Relaxed structures from a DFT study of atomic P adsorbed on Si-terminated IrSi(011) (axes b < a < c)

They can include metastable forms and reference structures, such as a clean host or a free molecule. Learned potentials proposed many of the starting structures, and made any amorphous part.

A slab (Ir48PSi48), relaxed in rev-vdW-DF2 with the first 48 atoms held:
97
Lattice="13.176 0 0 -5.5698 11.9409 0 0 0 22.5" pbc="T T F"
Si 6.923 2.416 6
Si -0.296 2.818 6
Si 2.237 5.401 6
Si 8.194 5.803 6
Si -2.449 8.386 6
Si 3.507 8.788 6
Si 6.04 11.371 6
Si -1.179 11.774 6
Ir 0.398 0.6 6.788
Ir 4.62 2.107 6.788
Ir 8.888 3.585 6.788
Ir -0.066 5.092 6.788
Ir 4.201 6.571 6.788
Ir 8.423 8.078 6.788
Ir -0.485 9.556 6.788
Ir 3.737 11.063 6.788
Ir 6.696 0.194 7.05
Ir 10.963 1.672 7.05
Ir 2.009 3.179 7.05
Ir 6.277 4.657 7.05
Ir -2.677 6.164 7.05
Ir 1.59 7.643 7.05
Ir 5.812 9.15 7.05
Ir -3.096 10.628 7.05
Si 2.703 0.961 7.837
Si 8.66 1.364 7.837
Si 11.193 3.947 7.837
Si 3.973 4.349 7.837
Si 6.506 6.932 7.837
Si -0.713 7.334 7.837
Si 1.82 9.917 7.837
Si 7.777 10.319 7.837
Si 12.434 0.724 8.916
Si 5.215 1.126 8.916
Si 7.747 3.709 8.916
Si 0.528 4.111 8.916
Si 3.061 6.694 8.916
Si 9.018 7.096 8.916
Si -1.625 9.68 8.916
Si 4.331 10.082 8.916
Ir 10.131 0.415 9.704
Ir 1.222 1.894 9.704
Ir 5.444 3.401 9.704
Ir 9.712 4.879 9.704
Ir 0.758 6.386 9.704
Ir 5.025 7.864 9.704
Ir -3.929 9.371 9.704
Ir 0.339 10.849 9.704
Ir 7.523 1.503 9.913
Ir -1.377 2.973 9.909
Ir 2.843 4.491 9.919
Ir 7.118 5.968 9.92
Ir -1.852 7.471 9.912
Ir 2.427 8.944 9.915
Ir 6.643 10.466 9.928
Ir -2.259 11.93 9.913
Si 3.512 2.271 10.745
Si 9.508 2.647 10.739
Si -1.175 5.253 10.738
Si 4.824 5.63 10.746
Si 7.326 8.248 10.719
Si 0.13 8.62 10.738
Si 2.629 11.227 10.736
Si -4.537 11.602 10.724
Si 0.105 2.134 11.88
Si 6.132 2.474 11.882
Si 8.587 5.095 11.877
Si 1.432 5.463 11.879
Si 3.909 8.071 11.893
Si -3.259 8.45 11.882
Si -0.776 11.079 11.879
Si 5.242 11.438 11.858
Ir 5.951 9.217 12.528
Ir 6.842 0.263 12.586
Ir 10.979 1.831 12.582
Ir 2.154 3.254 12.595
Ir 6.283 4.799 12.58
Ir -2.543 6.24 12.579
Ir 1.597 7.8 12.583
Ir -3.072 10.785 12.586
Ir 4.19 1.323 12.8
Ir 8.372 2.852 12.797
Ir -0.502 4.317 12.799
Ir 3.661 5.832 12.8
Ir 7.958 7.281 12.785
Ir -1.009 8.834 12.796
Ir 3.305 10.278 12.786
Ir 7.483 11.804 12.752
Si 9.1 0.617 13.415
Si 1.844 1.036 13.401
Si 4.411 3.595 13.421
Si 10.342 4.022 13.416
Si -0.29 6.599 13.413
Si 0.972 9.992 13.41
Si 5.629 6.918 13.511
Si 8.251 9.606 13.477
P 6.714 8.438 14.765

A slab (Ir48PSi48), relaxed in rev-vdW-DF2 with the first 48 atoms held:
97
Lattice="13.176 0 0 -5.5698 11.9409 0 0 0 22.5" pbc="T T F"
Si 6.923 2.416 6
Si -0.296 2.818 6
Si 2.237 5.401 6
Si 8.194 5.803 6
Si -2.449 8.386 6
Si 3.507 8.788 6
Si 6.04 11.371 6
Si -1.179 11.774 6
Ir 0.398 0.6 6.788
Ir 4.62 2.107 6.788
Ir 8.888 3.585 6.788
Ir -0.066 5.092 6.788
Ir 4.201 6.571 6.788
Ir 8.423 8.078 6.788
Ir -0.485 9.556 6.788
Ir 3.737 11.063 6.788
Ir 6.696 0.194 7.05
Ir 10.963 1.672 7.05
Ir 2.009 3.179 7.05
Ir 6.277 4.657 7.05
Ir -2.677 6.164 7.05
Ir 1.59 7.643 7.05
Ir 5.812 9.15 7.05
Ir -3.096 10.628 7.05
Si 2.703 0.961 7.837
Si 8.66 1.364 7.837
Si 11.193 3.947 7.837
Si 3.973 4.349 7.837
Si 6.506 6.932 7.837
Si -0.713 7.334 7.837
Si 1.82 9.917 7.837
Si 7.777 10.319 7.837
Si 12.434 0.724 8.916
Si 5.215 1.126 8.916
Si 7.747 3.709 8.916
Si 0.528 4.111 8.916
Si 3.061 6.694 8.916
Si 9.018 7.096 8.916
Si -1.625 9.68 8.916
Si 4.331 10.082 8.916
Ir 10.131 0.415 9.704
Ir 1.222 1.894 9.704
Ir 5.444 3.401 9.704
Ir 9.712 4.879 9.704
Ir 0.758 6.386 9.704
Ir 5.025 7.864 9.704
Ir -3.929 9.371 9.704
Ir 0.339 10.849 9.704
Ir 7.525 1.502 9.915
Ir -1.376 2.976 9.911
Ir 2.838 4.49 9.92
Ir -1.852 7.468 9.911
Ir 2.423 8.943 9.906
Ir 6.636 10.463 9.909
Ir -2.26 11.934 9.92
Ir 7.125 5.972 9.961
Si 3.51 2.274 10.739
Si 9.511 2.642 10.736
Si -1.171 5.253 10.745
Si 4.813 5.654 10.733
Si 7.294 8.271 10.727
Si 0.124 8.622 10.735
Si 2.632 11.22 10.737
Si -4.552 11.603 10.735
Si 0.102 2.119 11.88
Si 6.139 2.473 11.876
Si 8.623 5.087 11.85
Si 1.431 5.46 11.879
Si 3.905 8.082 11.858
Si -3.256 8.433 11.885
Si -0.785 11.076 11.882
Si 5.243 11.431 11.874
Ir 6.847 0.262 12.581
Ir 10.977 1.825 12.583
Ir 2.148 3.246 12.593
Ir 6.292 4.774 12.614
Ir -2.515 6.23 12.589
Ir 1.599 7.802 12.566
Ir 5.941 9.202 12.571
Ir -3.098 10.767 12.581
Ir 4.19 1.327 12.79
Ir 8.387 2.858 12.801
Ir -0.489 4.308 12.807
Ir 3.678 5.851 12.769
Ir 7.979 7.257 12.789
Ir -1.006 8.833 12.798
Ir 3.31 10.277 12.798
Ir 7.481 11.806 12.783
Si 9.098 0.616 13.419
Si 1.847 1.022 13.406
Si 4.378 3.614 13.401
Si 10.357 4.018 13.421
Si -0.275 6.597 13.421
Si 8.184 9.555 13.42
Si 0.972 9.991 13.408
Si 5.448 7.165 13.71
P 7.066 5.901 14.562

A slab (Ir48PSi48), relaxed in rev-vdW-DF2 with the first 48 atoms held:
97
Lattice="13.176 0 0 -5.5698 11.9409 0 0 0 22.5" pbc="T T F"
Si 6.923 2.416 6
Si -0.296 2.818 6
Si 2.237 5.401 6
Si 8.194 5.803 6
Si -2.449 8.386 6
Si 3.507 8.788 6
Si 6.04 11.371 6
Si -1.179 11.774 6
Ir 0.398 0.6 6.788
Ir 4.62 2.107 6.788
Ir 8.888 3.585 6.788
Ir -0.066 5.092 6.788
Ir 4.201 6.571 6.788
Ir 8.423 8.078 6.788
Ir -0.485 9.556 6.788
Ir 3.737 11.063 6.788
Ir 6.696 0.194 7.05
Ir 10.963 1.672 7.05
Ir 2.009 3.179 7.05
Ir 6.277 4.657 7.05
Ir -2.677 6.164 7.05
Ir 1.59 7.643 7.05
Ir 5.812 9.15 7.05
Ir -3.096 10.628 7.05
Si 2.703 0.961 7.837
Si 8.66 1.364 7.837
Si 11.193 3.947 7.837
Si 3.973 4.349 7.837
Si 6.506 6.932 7.837
Si -0.713 7.334 7.837
Si 1.82 9.917 7.837
Si 7.777 10.319 7.837
Si 12.434 0.724 8.916
Si 5.215 1.126 8.916
Si 7.747 3.709 8.916
Si 0.528 4.111 8.916
Si 3.061 6.694 8.916
Si 9.018 7.096 8.916
Si -1.625 9.68 8.916
Si 4.331 10.082 8.916
Ir 10.131 0.415 9.704
Ir 1.222 1.894 9.704
Ir 5.444 3.401 9.704
Ir 9.712 4.879 9.704
Ir 0.758 6.386 9.704
Ir 5.025 7.864 9.704
Ir -3.929 9.371 9.704
Ir 0.339 10.849 9.704
Ir 7.539 1.507 9.927
Ir -1.374 2.986 9.925
Ir 2.839 4.492 9.924
Ir 7.114 5.962 9.91
Ir -1.843 7.478 9.919
Ir 2.435 8.974 9.943
Ir 6.644 10.451 9.945
Ir -2.265 11.929 9.923
Si 3.517 2.272 10.746
Si 4.821 5.643 10.741
Si 7.349 8.226 10.731
Si 9.51 2.673 10.762
Si -1.174 5.268 10.758
Si 0.142 8.628 10.762
Si 2.638 11.231 10.783
Si -4.571 11.615 10.791
Si 5.317 11.53 11.773
Si 0.118 2.147 11.903
Si 6.164 2.496 11.885
Si 8.633 5.168 11.875
Si 1.468 5.524 11.882
Si 3.933 8.139 11.874
Si -3.194 8.5 11.862
Si -0.751 11.119 11.883
Ir 6.909 0.281 12.622
Ir 11.01 1.912 12.621
Ir 2.163 3.274 12.6
Ir 6.313 4.849 12.579
Ir -2.502 6.306 12.624
Ir 1.654 7.889 12.64
Ir -3.094 10.873 12.605
Ir 5.94 9.22 12.722
Ir 4.217 1.358 12.806
Ir 8.391 2.941 12.831
Ir -0.458 4.376 12.819
Ir 3.695 5.875 12.804
Ir 8.011 7.345 12.822
Ir -0.975 8.893 12.829
Ir 3.463 10.392 12.98
Ir 7.418 11.788 13.035
Si 4.433 3.642 13.401
Si 10.377 4.104 13.44
Si -0.241 6.655 13.428
Si 9.119 0.77 13.453
Si 1.865 1.089 13.469
Si 5.684 6.989 13.459
Si 8.339 9.571 13.46
Si 1.018 10.045 13.455
P 5.495 10.881 14.301

A slab (Ir48PSi48), relaxed in rev-vdW-DF2 with the first 48 atoms held:
97
Lattice="13.176 0 0 -5.5698 11.9409 0 0 0 22.5" pbc="T T F"
Si 6.923 2.416 6
Si -0.296 2.818 6
Si 2.237 5.401 6
Si 8.194 5.803 6
Si -2.449 8.386 6
Si 3.507 8.788 6
Si 6.04 11.371 6
Si -1.179 11.774 6
Ir 0.398 0.6 6.788
Ir 4.62 2.107 6.788
Ir 8.888 3.585 6.788
Ir -0.066 5.092 6.788
Ir 4.201 6.571 6.788
Ir 8.423 8.078 6.788
Ir -0.485 9.556 6.788
Ir 3.737 11.063 6.788
Ir 6.696 0.194 7.05
Ir 10.963 1.672 7.05
Ir 2.009 3.179 7.05
Ir 6.277 4.657 7.05
Ir -2.677 6.164 7.05
Ir 1.59 7.643 7.05
Ir 5.812 9.15 7.05
Ir -3.096 10.628 7.05
Si 2.703 0.961 7.837
Si 8.66 1.364 7.837
Si 11.193 3.947 7.837
Si 3.973 4.349 7.837
Si 6.506 6.932 7.837
Si -0.713 7.334 7.837
Si 1.82 9.917 7.837
Si 7.777 10.319 7.837
Si 12.434 0.724 8.916
Si 5.215 1.126 8.916
Si 7.747 3.709 8.916
Si 0.528 4.111 8.916
Si 3.061 6.694 8.916
Si 9.018 7.096 8.916
Si -1.625 9.68 8.916
Si 4.331 10.082 8.916
Ir 10.131 0.415 9.704
Ir 1.222 1.894 9.704
Ir 5.444 3.401 9.704
Ir 9.712 4.879 9.704
Ir 0.758 6.386 9.704
Ir 5.025 7.864 9.704
Ir -3.929 9.371 9.704
Ir 0.339 10.849 9.704
Ir 7.531 1.502 9.916
Ir -1.379 2.984 9.922
Ir 2.834 4.485 9.913
Ir 7.117 5.969 9.914
Ir -1.847 7.476 9.92
Ir 2.433 8.959 9.92
Ir 6.642 10.464 9.918
Ir -2.258 11.937 9.913
Si 4.808 5.646 10.731
Si 7.311 8.253 10.743
Si 0.141 8.624 10.742
Si -4.551 11.616 10.748
Si 3.498 2.283 10.757
Si 9.472 2.667 10.785
Si -1.17 5.261 10.757
Si 2.625 11.232 10.761
Si 6.141 2.488 11.832
Si 0.127 2.175 11.893
Si 8.657 5.147 11.857
Si 1.493 5.479 11.901
Si 3.933 8.098 11.889
Si -3.212 8.495 11.884
Si -0.758 11.102 11.88
Si 5.259 11.476 11.884
Ir 6.394 4.855 12.533
Ir 6.861 0.294 12.609
Ir 10.934 1.908 12.574
Ir 2.191 3.275 12.642
Ir -2.514 6.274 12.623
Ir 1.64 7.823 12.583
Ir 5.968 9.258 12.606
Ir -3.073 10.829 12.602
Ir 4.222 1.347 12.772
Ir -0.478 4.351 12.822
Ir 3.747 5.811 12.828
Ir 8.021 7.34 12.795
Ir -0.976 8.857 12.807
Ir 3.33 10.31 12.822
Ir 7.488 11.869 12.801
Ir 8.324 2.896 13.096
Si 9.104 0.648 13.445
Si 1.878 1.073 13.426
Si -0.239 6.628 13.418
Si 5.679 7.041 13.412
Si 8.224 9.62 13.406
Si 0.996 10.016 13.423
Si 10.381 4.074 13.471
Si 4.494 3.583 13.609
P 6.653 3.697 14.586
